Relaxed surfaces of SnPt4 (P4/m)

Miller indices refer to the conventional cell with roughly a = 9.0 Å, c = 4.0 Å. A slab's termination, or an adsorbate's site, needn't be the most stable one. Unless it was free, the lattice is the bulk crystal's, which may come from another functional.

A (311) slab (80 Pt and 20 Sn atoms), relaxed in r2SCAN:
100
Lattice="9.8144 0 0 4.8885 14.1767 0 0 0 23.5961" pbc="T T F"
Sn 3.268 0.031 7.006
Sn 13.084 11.342 7.019
Sn 3.261 5.667 7.059
Sn 8.145 8.481 7.058
Pt 8.185 0.076 7.193
Pt 0.754 1.447 7.207
Pt 5.771 1.486 7.182
Pt 8.177 2.836 7.231
Pt 3.258 2.853 7.195
Pt 10.543 4.241 7.206
Pt 10.581 7.078 7.186
Pt 3.258 8.466 7.198
Pt 5.716 9.915 7.193
Pt 10.646 9.925 7.206
Pt 8.159 11.336 7.201
Pt 5.726 12.765 7.174
Pt 10.604 12.808 7.218
Pt 5.774 4.227 7.298
Pt 8.157 5.591 7.308
Pt 5.731 7.041 7.328
Sn 6.55 0.057 9.403
Sn 1.623 2.866 9.423
Sn 11.45 8.475 9.429
Sn 6.505 11.305 9.428
Pt 13.877 12.738 9.433
Pt 1.655 0.001 9.47
Pt 4.078 1.42 9.464
Pt 4.085 4.29 9.498
Pt 11.444 5.679 9.488
Pt 8.964 7.101 9.517
Pt 6.534 8.502 9.542
Pt 4.057 9.911 9.49
Pt 8.986 9.914 9.492
Pt 11.426 11.346 9.475
Pt 8.955 12.742 9.501
Pt 9.03 1.4 9.588
Pt 6.554 2.848 9.59
Pt 8.993 4.235 9.615
Pt 6.543 5.669 9.584
Pt 4.085 7.085 9.551
Pt 4.892 0.026 11.724
Pt 12.234 12.776 11.707
Pt 2.444 1.431 11.798
Pt 7.351 1.431 11.798
Sn 4.894 2.895 11.795
Pt 2.447 4.249 11.791
Pt 4.889 5.691 11.845
Sn 9.787 5.704 11.799
Pt 7.343 7.128 11.84
Pt 12.251 7.084 11.803
Pt 4.888 8.519 11.798
Pt 9.796 8.519 11.798
Pt 12.248 9.91 11.756
Pt 7.34 9.954 11.793
Pt 4.888 11.347 11.751
Sn 9.804 11.334 11.797
Pt 7.33 12.789 11.805
Sn 4.882 14.143 11.801
Pt 9.811 2.836 11.872
Pt 7.357 4.262 11.889
Pt 8.149 0.013 14.006
Pt 5.673 1.461 14.008
Pt 5.692 9.953 14.045
Pt 13.049 11.369 14.012
Pt 10.599 12.803 13.982
Pt 0.81 1.441 14.132
Pt 3.233 2.86 14.126
Pt 10.636 4.296 14.096
Pt 8.165 5.692 14.121
Pt 5.72 7.127 14.106
Pt 10.605 7.124 14.104
Pt 3.243 8.536 14.054
Pt 10.627 9.937 14.079
Pt 8.147 11.359 14.108
Pt 5.692 12.748 14.098
Sn 8.153 2.804 14.193
Pt 5.714 4.3 14.163
Sn 3.272 5.733 14.168
Sn 8.141 8.563 14.167
Sn 8.154 14.172 14.173
Pt 4.046 9.997 16.268
Pt 11.435 11.447 16.288
Pt 13.817 12.811 16.299
Pt 1.631 0.008 16.401
Pt 6.526 0.025 16.365
Pt 4.134 1.414 16.389
Pt 8.931 1.375 16.414
Pt 6.518 2.786 16.403
Pt 8.987 4.23 16.378
Pt 4.051 4.273 16.422
Pt 11.432 5.702 16.395
Pt 4.061 7.123 16.403
Pt 8.945 7.113 16.39
Pt 6.519 8.572 16.398
Pt 9.01 9.96 16.41
Pt 9.048 12.797 16.39
Sn 11.446 8.557 16.538
Sn 6.516 11.371 16.537
Sn 1.621 2.83 16.59
Sn 6.507 5.696 16.577

A (211) slab (64 Pt and 16 Sn atoms), relaxed in r2SCAN with the first 32 atoms held:
80
Lattice="9.8144 0 0 -3.284 11.5708 0 0 0 25.3435" pbc="T T F"
Sn 8.138 0.916 10.544
Pt 3.261 0.956 10.528
Pt 0.802 2.333 10.82
Pt 5.709 2.333 10.82
Sn 3.281 3.75 11.096
Pt 8.158 3.709 11.112
Pt 0.785 5.109 11.38
Pt 5.715 5.121 11.384
Sn -1.681 6.516 11.644
Pt 3.26 6.514 11.665
Pt 5.689 7.893 11.943
Pt 0.804 7.884 11.964
Pt -1.661 9.278 12.238
Pt 3.246 9.278 12.238
Pt 0.804 10.662 12.533
Pt 5.689 10.672 12.512
Sn 1.643 0.469 12.832
Pt 6.517 0.471 12.811
Pt 4.062 1.863 13.092
Pt 8.992 1.876 13.095
Sn 6.496 3.235 13.379
Pt 1.619 3.276 13.363
Pt -0.84 4.652 13.655
Pt 4.067 4.652 13.655
Pt 6.516 6.029 13.948
Sn 1.639 6.069 13.932
Pt -0.857 7.429 14.216
Pt 4.073 7.441 14.219
Pt 1.618 8.833 14.5
Sn 6.492 8.835 14.479
Pt -0.838 10.204 14.799
Pt 4.047 10.213 14.778
Sn 1.628 7.636 7.207
Pt 6.51 7.771 7.436
Pt -0.788 8.918 7.591
Pt 4.012 8.925 7.633
Sn 6.493 10.421 7.552
Pt 1.6 10.359 7.799
Pt 2.423 0.094 8.018
Pt 7.345 0.111 8.03
Sn 4.873 1.513 8.092
Pt -0.054 1.466 8.304
Pt 2.413 2.828 8.605
Pt 7.314 2.813 8.57
Sn -0.097 4.176 8.667
Pt 4.85 4.161 8.839
Pt 2.356 5.552 8.973
Pt 7.236 5.578 9.029
Pt 4.76 6.828 9.224
Pt -0.082 6.815 9.293
Pt 2.417 8.291 9.757
Pt 7.371 8.331 9.802
Sn 0.021 9.732 10.001
Pt 4.913 9.696 10.042
Pt -2.483 11.129 10.255
Pt 2.45 11.115 10.328
Pt 4.851 0.006 15.034
Pt 9.766 0.006 15.086
Pt 2.376 1.449 15.27
Pt 7.298 1.378 15.291
Pt 4.884 2.781 15.51
Sn -0.069 2.793 15.575
Pt 7.43 4.264 15.988
Pt 2.664 4.356 15.975
Pt 0.032 5.662 16.262
Pt 7.296 6.992 16.437
Pt 2.441 7.046 16.484
Pt 4.891 8.395 16.772
Sn 4.856 5.703 16.906
Sn -0.019 8.331 16.926
Pt -2.465 9.689 17.041
Pt 2.42 9.768 16.988
Pt -0.025 11.076 17.277
Pt 5.645 0.845 17.523
Sn 4.897 11.022 17.484
Pt 0.886 0.814 17.59
Pt 3.278 2.221 17.741
Pt 8.188 2.15 17.765
Pt 0.91 3.497 17.821
Pt 5.736 3.444 17.922

A (221) slab (80 Pt and 20 Sn atoms), relaxed in r2SCAN with the first 40 atoms held:
100
Lattice="12.0278 0 0 5.3593 10.7678 0 0 0 26.9572" pbc="T T F"
Pt 6.669 4.13 11.116
Pt 15.362 9.514 11.116
Pt 11.998 0.742 11.358
Pt 8.667 6.109 11.35
Pt 1.996 2.709 11.614
Sn 10.66 8.094 11.582
Pt 4.006 4.694 11.864
Pt 12.686 10.081 11.851
Sn 9.316 1.347 12.112
Pt 5.994 6.691 12.099
Pt 11.343 3.3 12.359
Pt 8.008 8.684 12.359
Sn 13.369 5.253 12.606
Pt 10.022 10.677 12.619
Pt 6.652 1.906 12.854
Pt 15.358 7.287 12.866
Pt 8.661 3.891 13.104
Sn 5.357 9.274 13.136
Pt 1.99 0.491 13.367
Pt 10.687 5.858 13.36
Pt 3.989 2.47 13.602
Pt 12.682 7.854 13.602
Pt 5.987 4.45 13.836
Pt 14.678 9.85 13.844
Pt 11.344 1.05 14.1
Sn 7.98 6.435 14.068
Pt 13.354 3.035 14.35
Pt 10.006 8.422 14.338
Pt 3.315 5.032 14.585
Sn 11.996 10.455 14.598
Pt 8.663 1.641 14.845
Pt 5.329 7.024 14.845
Sn 10.689 3.594 15.092
Pt 7.343 9.017 15.105
Pt 3.972 0.246 15.34
Pt 12.679 5.627 15.352
Pt 5.982 2.231 15.59
Sn 14.705 7.614 15.622
Pt 8.007 4.199 15.846
Pt 16.698 9.599 15.854
Sn 2.609 4.857 7.217
Pt 4.558 6.734 7.638
Sn 6.622 8.674 7.689
Pt 9.987 3.404 7.913
Pt 12.019 5.345 8.025
Sn 5.303 1.858 8.14
Pt 8.6 10.701 8.115
Pt 13.957 7.366 8.191
Pt 16.013 9.259 8.425
Pt 7.392 3.844 8.495
Pt 9.402 5.847 8.623
Pt 0.638 0.451 8.666
Pt 2.629 2.539 8.692
Pt 11.322 7.792 8.895
Sn 13.358 9.854 8.995
Pt 4.758 4.353 9.076
Pt 9.988 0.999 9.316
Pt 6.774 6.371 9.285
Sn 12.075 2.957 9.456
Pt 8.714 8.322 9.52
Pt 10.76 10.312 9.765
Pt 14.066 4.977 9.91
Pt 7.33 1.541 10.012
Sn 4.015 6.936 10.188
Pt 6.031 8.934 10.411
Pt 9.326 3.53 10.48
Sn 2.689 0.2 10.676
Pt 11.366 5.511 10.697
Pt 4.683 2.135 10.868
Pt 13.352 7.518 10.912
Pt 1.338 0.767 16.008
Pt 10.042 6.179 16.003
Pt 11.968 8.186 16.237
Pt 3.29 2.852 16.326
Sn 5.354 4.764 16.485
Pt 13.974 10.206 16.465
Pt 10.627 1.315 16.695
Pt 7.418 6.834 16.826
Pt 12.618 3.287 16.945
Pt 11.277 10.759 17.354
Pt 14.37 5.337 17.471
Pt 4.823 7.378 17.687
Pt 9.894 3.835 17.81
Pt 6.691 9.328 17.751
Pt 3.259 0.602 17.968
Pt 14.261 7.921 18.236
Pt 5.282 2.46 18.299
Pt 7.311 4.666 18.483
Pt 9.521 6.379 18.601
Pt 16.116 9.812 18.565
Pt 0.649 0.975 18.651
Sn 9.058 8.925 18.77
Pt 4.626 5.034 18.94
Sn 12.169 5.938 18.853
Pt 11.626 8.496 18.858
Pt 13.501 10.398 19.034
Sn 2.679 3.07 19.119
Pt 10.131 1.494 19.3
Sn 7.651 2.212 19.292
Pt 12.028 3.422 19.52

A (110) slab (64 Pt and 16 Sn atoms), relaxed in r2SCAN with the first 28 atoms held:
80
Lattice="8.0287 0 0 0 12.6655 0 0 0 26.9856" pbc="T T F"
Pt 2.007 1.891 11.587
Pt 6.022 1.891 11.587
Pt 2.007 8.215 11.571
Pt 6.022 8.215 11.571
Pt 0 3.8 12.193
Pt 4.014 3.8 12.193
Sn 0 10.093 12.209
Sn 4.014 10.093 12.209
Pt 2.007 5.702 12.822
Pt 6.022 5.702 12.822
Pt 2.007 12.019 12.832
Pt 6.022 12.019 12.832
Sn 0 1.269 13.513
Sn 4.014 1.269 13.513
Pt 0 7.585 13.473
Pt 4.014 7.585 13.473
Pt 2.007 3.166 14.107
Pt 6.022 3.166 14.107
Pt 2.007 9.499 14.107
Pt 6.022 9.499 14.107
Sn 0 5.064 14.7
Sn 4.014 5.064 14.7
Pt 0 11.413 14.741
Pt 4.014 11.413 14.741
Pt 2.007 0.631 15.391
Pt 6.022 0.631 15.391
Pt 2.007 6.979 15.382
Pt 6.022 6.979 15.382
Sn 4.014 7.51 7.293
Pt 0 1.193 7.554
Pt 1.882 3.164 7.975
Pt 6.147 3.164 7.975
Pt 2.113 9.485 7.973
Pt 5.915 9.485 7.973
Sn 4.014 11.419 8.134
Sn 0 11.247 8.15
Pt 4.014 5.041 8.454
Pt 0 5.147 8.556
Pt 2.176 0.499 8.976
Pt 5.852 0.499 8.976
Pt 2.01 6.905 9.031
Pt 6.019 6.905 9.031
Sn 4.014 2.479 9.464
Pt 0 8.731 9.57
Sn 0 2.607 9.771
Pt 4.014 8.837 9.801
Pt 1.916 10.782 10.325
Pt 6.113 10.782 10.325
Pt 2.036 4.493 10.376
Pt 5.993 4.493 10.376
Pt 0 0.063 10.89
Pt 4.014 6.331 10.964
Pt 0 6.373 10.953
Pt 4.014 12.641 10.958
Pt 4.014 2.553 16.019
Sn 4.014 8.868 16.03
Pt 0 2.578 16.05
Sn 0 8.916 16.104
Pt 2.07 4.439 16.62
Pt 5.958 4.439 16.62
Pt 1.952 10.75 16.581
Pt 6.077 10.75 16.581
Pt 4.014 0.04 17.132
Pt 0 6.434 17.148
Pt 0 0.108 17.381
Pt 4.014 6.44 17.397
Pt 1.941 1.982 17.945
Pt 6.088 1.982 17.945
Pt 2.085 8.335 18.029
Pt 5.944 8.335 18.029
Pt 4.014 10.26 18.399
Pt 0 10.27 18.607
Sn 0 3.645 18.74
Sn 4.014 3.863 18.783
Pt 2.064 12.072 18.917
Pt 5.965 12.072 18.917
Pt 1.848 5.693 18.977
Pt 6.181 5.693 18.977
Pt 4.014 1.228 19.467
Sn 0 7.738 19.651

A (201) slab (64 Pt and 16 Sn atoms), relaxed in r2SCAN with the first 28 atoms held:
80
Lattice="8.9559 0 0 0 12.0278 0 0 0 25.9445" pbc="T T F"
Sn 7.194 2.711 11.008
Pt 2.676 8.713 11.019
Pt 8.071 5.376 11.315
Pt 3.598 11.377 11.327
Pt 4.478 2.025 11.624
Pt 0 8.039 11.624
Pt 5.358 4.701 11.92
Pt 0.885 10.702 11.932
Sn 1.762 1.339 12.239
Pt 6.28 7.365 12.228
Pt 2.684 4.02 12.531
Pt 7.179 10.037 12.528
Pt 8.051 0.683 12.826
Sn 3.556 6.727 12.799
Pt 0 3.365 13.118
Pt 4.478 9.379 13.118
Sn 5.4 0.002 13.437
Pt 0.905 6.046 13.41
Pt 6.272 2.709 13.706
Pt 1.777 8.72 13.709
Sn 7.194 5.391 13.997
Pt 2.676 11.393 14.008
Pt 3.598 2.029 14.316
Pt 8.071 8.056 14.304
Pt 4.478 4.705 14.613
Pt 0 10.719 14.613
Pt 0.885 1.353 14.921
Pt 5.358 7.381 14.909
Sn 5.292 6.793 7.444
Pt 4.341 4.238 7.464
Pt 8.654 10.361 7.463
Pt 0.805 0.945 7.651
Sn 7.009 0.321 7.827
Pt 1.703 3.515 7.897
Pt 6.161 9.325 7.87
Pt 2.53 6.174 8.102
Pt 8.028 2.889 8.337
Pt 3.543 8.738 8.351
Pt 0.019 5.469 8.59
Pt 4.576 11.411 8.635
Pt 5.386 2.145 8.892
Pt 0.857 8.11 8.903
Sn 1.913 10.777 8.909
Pt 6.394 4.822 9.128
Pt 2.781 1.363 9.474
Pt 7.249 7.36 9.481
Sn 3.519 4.064 9.907
Pt 8.054 10.015 9.97
Pt 4.507 6.7 10.133
Pt 0.039 0.647 10.198
Sn 5.366 9.383 10.442
Pt 0.884 3.332 10.506
Pt 6.317 0.086 10.689
Pt 1.773 6.049 10.782
Pt 6.316 10.01 15.175
Sn 1.784 3.971 15.253
Pt 7.162 0.742 15.432
Pt 2.664 6.759 15.517
Pt 8.034 3.381 15.705
Sn 3.596 9.377 15.728
Pt 0.005 6.015 15.977
Pt 4.485 12.001 16.052
Pt 0.735 8.668 16.474
Sn 5.277 2.702 16.651
Pt 1.734 11.363 16.741
Pt 6.204 5.351 16.761
Pt 2.739 1.867 17.14
Pt 8.09 10.726 17.229
Pt 3.465 4.679 17.277
Sn 7.241 7.97 17.517
Pt 0.02 1.223 17.625
Pt 4.522 7.317 17.577
Pt 5.499 9.947 17.843
Pt 0.995 3.733 17.857
Pt 6.345 0.585 18.055
Pt 2.82 9.316 18.226
Pt 7.334 3.193 18.272
Sn 1.858 6.727 18.257
Pt 8.307 5.739 18.504
Sn 3.723 11.881 18.724

A (101) slab (48 Pt and 12 Sn atoms), relaxed in r2SCAN with the first 24 atoms held:
60
Lattice="8.9559 0 0 0 9.8144 0 0 0 24.9077" pbc="T T F"
Pt 4.478 2.463 10.441
Pt 4.478 7.37 10.441
Pt 1.777 1.656 10.803
Sn 1.762 6.529 10.818
Pt 8.071 0.842 11.168
Pt 8.051 5.726 11.178
Pt 5.358 0.014 11.539
Sn 5.4 4.891 11.552
Pt 2.676 4.11 11.903
Pt 2.684 8.995 11.913
Pt 0 3.284 12.273
Pt 0 8.191 12.273
Pt 6.28 2.458 12.643
Pt 6.272 7.388 12.633
Sn 3.556 1.677 12.993
Pt 3.598 6.554 13.007
Pt 0.905 0.842 13.368
Pt 0.885 5.726 13.378
Sn 7.194 0.039 13.727
Pt 7.179 4.912 13.743
Pt 4.478 4.105 14.105
Pt 4.478 9.012 14.105
Pt 1.777 3.298 14.466
Sn 1.762 8.171 14.482
Sn 1.701 5.002 7.243
Pt 1.729 0.061 7.492
Pt 8.039 4.204 7.736
Sn 5.395 3.343 7.818
Pt 8.087 9.161 7.789
Pt 5.532 8.285 8.07
Pt 2.663 2.587 8.235
Pt 2.72 7.396 8.259
Pt 8.928 1.808 8.426
Pt 8.921 6.68 8.527
Pt 6.298 1.037 8.842
Pt 6.234 5.799 8.937
Sn 3.728 0.114 9.169
Pt 3.632 4.955 9.268
Pt 0.915 4.129 9.763
Pt 0.933 8.998 9.828
Pt 7.179 3.28 10.142
Sn 7.187 8.221 10.141
Pt 8.069 2.44 14.816
Pt 8.045 7.406 14.753
Pt 5.354 1.651 15.11
Sn 5.365 6.537 15.12
Pt 2.592 0.684 15.583
Pt 2.569 5.596 15.629
Pt 8.908 9.731 16.117
Pt 0.02 4.774 16.166
Pt 6.277 8.896 16.337
Pt 6.359 3.936 16.365
Pt 3.514 8.073 16.633
Pt 0.824 7.253 16.84
Pt 0.905 2.367 16.859
Sn 3.505 3.263 16.917
Pt 7.189 6.435 17.138
Pt 4.514 0.768 17.442
Sn 7.194 1.6 17.41
Pt 4.58 5.688 17.441

A (100) slab (64 Pt and 16 Sn atoms), relaxed in r2SCAN:
80
Lattice="8.0287 0 0 0 8.9559 0 0 0 32.1917" pbc="T T F"
Pt 2.005 0.068 7.49
Pt 0.011 4.515 7.519
Sn 0.041 7.183 7.969
Sn 3.964 7.244 7.97
Pt 1.928 2.702 8.188
Pt 6.149 2.723 8.224
Pt 5.831 5.481 8.728
Pt 2.143 5.427 8.897
Pt 7.983 0.834 9.045
Pt 4.077 0.954 8.995
Sn 4.035 3.604 9.602
Pt 6.016 8.039 9.691
Sn 0.016 3.53 9.95
Pt 2.002 8.02 9.95
Pt 7.986 6.247 10.669
Pt 4.045 6.292 10.711
Pt 1.989 1.719 10.829
Pt 6.041 1.672 10.801
Pt 5.995 4.453 11.526
Pt 2.026 4.479 11.603
Pt 4.041 8.926 11.628
Pt 7.997 8.894 11.668
Pt 4.023 2.693 12.413
Pt 1.997 7.179 12.518
Pt 6.026 7.156 12.512
Pt 8.018 2.69 12.571
Sn 8.019 5.378 13.349
Pt 2.016 0.885 13.43
Pt 6.01 0.878 13.439
Sn 4.023 5.38 13.37
Pt 2.053 3.583 14.308
Pt 5.974 3.591 14.297
Pt 4.017 8.033 14.306
Pt 8.025 8.029 14.335
Sn 4.016 1.778 15.147
Sn 8.026 1.768 15.189
Pt 2.01 6.252 15.186
Pt 6.018 6.263 15.211
Pt 2.008 -0.001 16.088
Pt 6.023 0.001 16.103
Pt 4.013 4.487 16.141
Pt 8.028 4.469 16.051
Pt 2.004 2.693 16.981
Pt 6.024 2.704 17.006
Sn 0.002 7.177 17.045
Sn 4.012 7.188 17.003
Pt 0.003 0.923 17.885
Pt 4.011 0.927 17.857
Pt 1.96 5.365 17.895
Pt 6.068 5.373 17.884
Sn 0.008 3.576 18.822
Sn 4.004 3.578 18.843
Pt 1.996 8.078 18.753
Pt 6.031 8.07 18.762
Pt 4.004 6.265 19.62
Pt 2.012 1.8 19.68
Pt 6.012 1.776 19.674
Pt 0.009 6.263 19.779
Pt 3.982 0.061 20.523
Pt 0.026 0.03 20.563
Pt 6.041 4.477 20.588
Pt 1.981 4.503 20.665
Pt 6.003 7.237 21.363
Pt 2.027 7.284 21.391
Pt 0.031 2.664 21.481
Pt 3.971 2.709 21.522
Pt 6.016 0.935 22.241
Sn 4.031 5.426 22.242
Pt 2.001 0.917 22.501
Sn 0.021 5.352 22.59
Pt 3.969 8.122 23.147
Pt 0.063 8.002 23.196
Pt 6.157 3.529 23.295
Pt 1.817 3.475 23.463
Pt 2.135 6.233 23.967
Pt 5.943 6.254 24.004
Sn 7.978 1.712 24.222
Sn 4.055 1.773 24.223
Pt 4.025 4.441 24.673
Pt 6.019 8.888 24.702

A (111) slab (64 Pt and 16 Sn atoms), relaxed in r2SCAN:
80
Lattice="9.8144 0 0 1.642 9.6761 0 0 0 27.2063" pbc="T T F"
Sn 1.433 3.095 7.211
Pt 6.399 3.084 7.481
Pt 7.204 7.866 7.509
Pt 2.237 7.957 7.457
Sn 4.996 0.794 7.706
Pt 9.809 0.876 7.935
Pt 5.67 5.64 7.972
Pt 10.531 5.662 7.977
Pt 3.878 3.506 8.348
Pt 9.659 8.263 8.321
Pt 4.745 8.217 8.39
Pt 8.882 3.449 8.492
Pt 2.582 1.174 8.951
Sn 3.214 6.023 9.027
Pt 7.361 1.117 9.148
Pt 8.18 6.05 9.288
Pt 1.566 3.788 9.913
Pt 2.468 8.795 9.948
Sn 6.525 3.918 9.959
Pt 7.402 8.705 10
Pt 4.894 1.669 10.46
Sn 9.76 1.668 10.543
Pt 5.768 6.537 10.621
Pt 10.62 6.539 10.592
Sn 4.921 9.125 11.149
Pt 4.055 4.288 11.167
Pt 9 4.286 11.297
Pt 9.847 9.131 11.268
Pt 3.279 6.889 11.802
Pt 2.467 2.043 11.878
Pt 7.31 2.07 11.89
Pt 8.214 6.906 11.959
Sn 1.604 4.73 12.61
Pt 6.517 4.693 12.611
Pt 2.506 9.507 12.61
Pt 7.343 9.537 12.595
Pt 5.721 7.334 13.238
Pt 9.794 2.428 13.256
Sn 4.902 2.503 13.26
Pt 10.664 7.303 13.289
Sn 8.159 0.239 13.946
Pt 4.039 5.115 13.917
Pt 3.267 0.314 13.95
Pt 8.982 5.084 13.968
Pt 2.382 2.911 14.596
Pt 7.36 2.881 14.611
Sn 3.284 7.688 14.596
Pt 8.186 7.725 14.595
Pt 6.489 5.512 15.247
Pt 0.78 0.699 15.329
Pt 5.751 0.672 15.316
Pt 1.61 5.529 15.404
Pt 4.856 3.287 15.938
Pt 5.703 8.132 15.909
Pt 10.648 8.13 16.039
Sn 9.782 3.293 16.058
Pt 4.083 5.879 16.614
Pt 8.935 5.881 16.585
Sn 3.3 1.074 16.663
Pt 8.167 1.073 16.746
Pt 7.3 3.713 17.206
Sn 8.178 8.5 17.247
Pt 2.42 3.623 17.258
Pt 3.322 8.63 17.294
Pt 6.523 6.368 17.918
Pt 5.7 1.625 18.058
Sn 1.675 6.395 18.179
Pt 0.664 1.568 18.255
Pt 5.821 8.97 18.715
Pt 9.958 4.201 18.816
Pt 5.044 4.155 18.886
Pt 10.825 8.912 18.858
Pt 4.172 6.756 19.229
Pt 9.033 6.778 19.235
Pt 3.252 1.866 19.271
Sn 8.065 1.948 19.501
Pt 2.651 4.461 19.749
Pt 7.498 4.552 19.697
Pt 8.304 9.334 19.725
Sn 3.455 9.323 19.996

A (110) slab (64 Pt and 16 Sn atoms), relaxed in r2SCAN:
80
Lattice="8.0287 0 0 0 12.6655 0 0 0 26.9455" pbc="T T F"
Pt 2.007 9.49 7.459
Pt 2.007 3.308 7.55
Sn 0.05 11.347 7.758
Sn 3.964 11.347 7.758
Pt 0.052 5.215 8.074
Pt 3.963 5.215 8.074
Pt 2.007 0.541 8.41
Pt 6.022 0.506 8.423
Pt 6.022 6.877 8.592
Pt 2.007 7.029 8.605
Sn 4.219 2.523 8.7
Sn 7.824 2.523 8.7
Pt 4.115 8.752 8.942
Pt 7.928 8.752 8.942
Pt 6.022 10.668 9.531
Pt 6.022 4.378 9.662
Pt 2.007 10.754 9.798
Pt 2.007 4.563 9.871
Pt 4.019 0.009 10.3
Pt 8.024 0.009 10.3
Pt 4.036 6.403 10.461
Pt 8.007 6.403 10.461
Pt 2.007 1.959 10.795
Pt 6.022 1.898 10.884
Pt 6.022 8.256 10.989
Pt 2.007 8.258 11.054
Pt 4.03 3.766 11.533
Pt 8.014 3.766 11.533
Sn 4.05 10.073 11.502
Sn 7.993 10.073 11.502
Pt 6.022 12.049 12.14
Pt 2.007 12.075 12.168
Pt 2.007 5.721 12.292
Pt 6.022 5.684 12.275
Sn 0.022 1.307 12.822
Sn 3.993 1.307 12.822
Pt 4.024 7.606 12.957
Pt 8.019 7.606 12.957
Pt 2.007 3.181 13.464
Pt 6.022 3.151 13.482
Pt 2.007 9.499 13.482
Pt 6.022 9.499 13.463
Pt 0.01 11.392 13.988
Pt 4.005 11.392 13.988
Sn 4.036 5.025 14.124
Sn 8.007 5.025 14.124
Pt 2.007 0.649 14.67
Pt 6.022 0.612 14.653
Pt 2.007 6.95 14.806
Pt 6.022 6.923 14.778
Pt 0.015 2.567 15.413
Pt 3.999 2.567 15.413
Sn 0.036 8.926 15.444
Sn 3.978 8.926 15.444
Pt 6.022 10.741 15.891
Pt 2.007 10.742 15.957
Pt 2.007 4.435 16.062
Pt 6.022 4.374 16.15
Pt 0.022 12.596 16.485
Pt 3.993 12.596 16.485
Pt 0.005 6.324 16.646
Pt 4.01 6.324 16.646
Pt 6.022 1.77 17.075
Pt 6.022 8.244 17.148
Pt 2.007 1.954 17.284
Pt 2.007 8.331 17.414
Pt 0.1 10.246 18.003
Pt 3.914 10.246 18.003
Sn 0.205 3.81 18.246
Sn 3.81 3.81 18.246
Pt 6.022 11.969 18.34
Pt 2.007 12.122 18.354
Pt 2.007 5.826 18.522
Pt 6.022 5.792 18.535
Pt 4.066 1.118 18.872
Pt 7.977 1.118 18.872
Sn 4.065 7.651 19.188
Sn 7.978 7.651 19.188
Pt 6.022 3.025 19.395
Pt 6.022 9.508 19.486

A (100) slab (32 Pt and 8 Sn atoms), relaxed in r2SCAN with the first 20 atoms held:
40
Lattice="4.0144 0 0 0 8.9559 0 0 0 31.3113" pbc="T T F"
Pt 0 0 11.618
Pt 2.007 4.478 11.618
Pt 0 2.676 12.523
Pt 2.007 7.179 12.503
Pt 2.007 0.885 13.395
Sn 0 5.4 13.379
Pt 2.007 3.598 14.301
Pt 0 8.051 14.294
Sn 0 1.762 15.174
Pt 2.007 6.272 15.215
Pt 2.007 0 16.096
Pt 0 4.478 16.096
Pt 2.007 2.684 16.976
Sn 0 7.194 17.018
Pt 0 0.905 17.898
Pt 2.007 5.358 17.89
Sn 0 3.556 18.812
Pt 2.007 8.071 18.797
Pt 2.007 1.777 19.689
Pt 0 6.28 19.669
Pt 0 4.343 7.406
Pt 2.007 8.902 7.465
Sn 0 7.084 7.696
Pt 2.007 2.665 8.025
Pt 2.007 5.539 8.794
Pt 0 0.929 8.987
Sn 0 3.525 9.874
Pt 2.007 8.05 9.952
Pt 0 6.231 10.618
Pt 2.007 1.763 10.761
Pt 0 0.028 20.551
Pt 2.007 4.513 20.613
Pt 2.007 7.244 21.371
Pt 0 2.662 21.454
Pt 2.007 0.882 22.385
Sn 0 5.318 22.483
Pt 0 8.151 23.204
Pt 2.007 3.509 23.272
Pt 2.007 6.37 23.884
Sn 0 1.732 24.115

A (130) slab (64 Pt and 16 Sn atoms), relaxed in r2SCAN with the first 30 atoms held:
80
Lattice="4.0144 0 0 0 28.3209 0 0 0 26.1274" pbc="T T F"
Pt 0 11.328 11.071
Pt 0 25.489 11.071
Pt 2.007 9.348 11.338
Pt 2.007 23.524 11.348
Sn 0 21.558 11.617
Pt 0 7.369 11.65
Pt 2.007 5.387 11.938
Pt 2.007 19.557 11.922
Pt 0 3.412 12.198
Sn 0 17.539 12.169
Pt 2.007 1.416 12.487
Pt 2.007 15.576 12.487
Sn 0 13.614 12.804
Pt 0 27.741 12.776
Pt 2.007 25.766 13.036
Pt 2.007 11.596 13.051
Pt 0 23.784 13.323
Sn 0 9.595 13.356
Pt 2.007 7.629 13.625
Pt 2.007 21.805 13.635
Pt 0 5.664 13.903
Pt 0 19.825 13.903
Pt 2.007 3.699 14.18
Pt 2.007 17.844 14.171
Sn 0 1.733 14.449
Pt 0 15.866 14.482
Pt 2.007 13.883 14.77
Pt 2.007 28.053 14.754
Pt 0 11.908 15.03
Sn 0 26.035 15.001
Sn 0 24.939 7.205
Pt 2.007 22.887 7.528
Sn 0 20.811 7.572
Pt 2.007 18.904 8.086
Pt 2.007 4.703 8.24
Pt 0 16.983 8.323
Pt 0 2.752 8.418
Pt 2.007 0.803 8.629
Pt 2.007 15.072 8.626
Sn 0 13.133 8.651
Pt 0 27.157 8.808
Pt 2.007 25.258 9.067
Sn 0 9.065 9.212
Pt 2.007 11.107 9.161
Pt 0 23.244 9.403
Pt 2.007 7.229 9.631
Pt 2.007 21.23 9.659
Sn 0 5.249 9.874
Pt 0 19.278 9.956
Pt 2.007 3.072 10.316
Pt 2.007 17.269 10.286
Sn 0 1.057 10.496
Pt 0 15.238 10.523
Pt 2.007 13.301 10.798
Pt 2.007 27.401 10.81
Pt 2.007 9.92 15.309
Pt 2.007 24.068 15.273
Pt 0 7.925 15.618
Sn 0 22.098 15.652
Pt 2.007 5.978 15.787
Pt 2.007 20.071 15.854
Pt 0 3.882 16.105
Sn 0 18.096 16.264
Pt 2.007 16.138 16.393
Pt 2.007 1.905 16.453
Pt 0 14.149 16.634
Pt 0 28.297 16.611
Pt 2.007 26.314 16.885
Pt 2.007 12.065 17.009
Pt 0 24.36 17.179
Pt 2.007 8.257 17.49
Pt 2.007 22.359 17.467
Sn 0 10.175 17.613
Pt 0 20.365 17.768
Pt 2.007 4.312 17.86
Sn 0 6.182 17.868
Pt 2.007 18.373 18.083
Pt 0 16.313 18.315
Pt 2.007 14.432 18.505
Pt 0 12.607 18.758
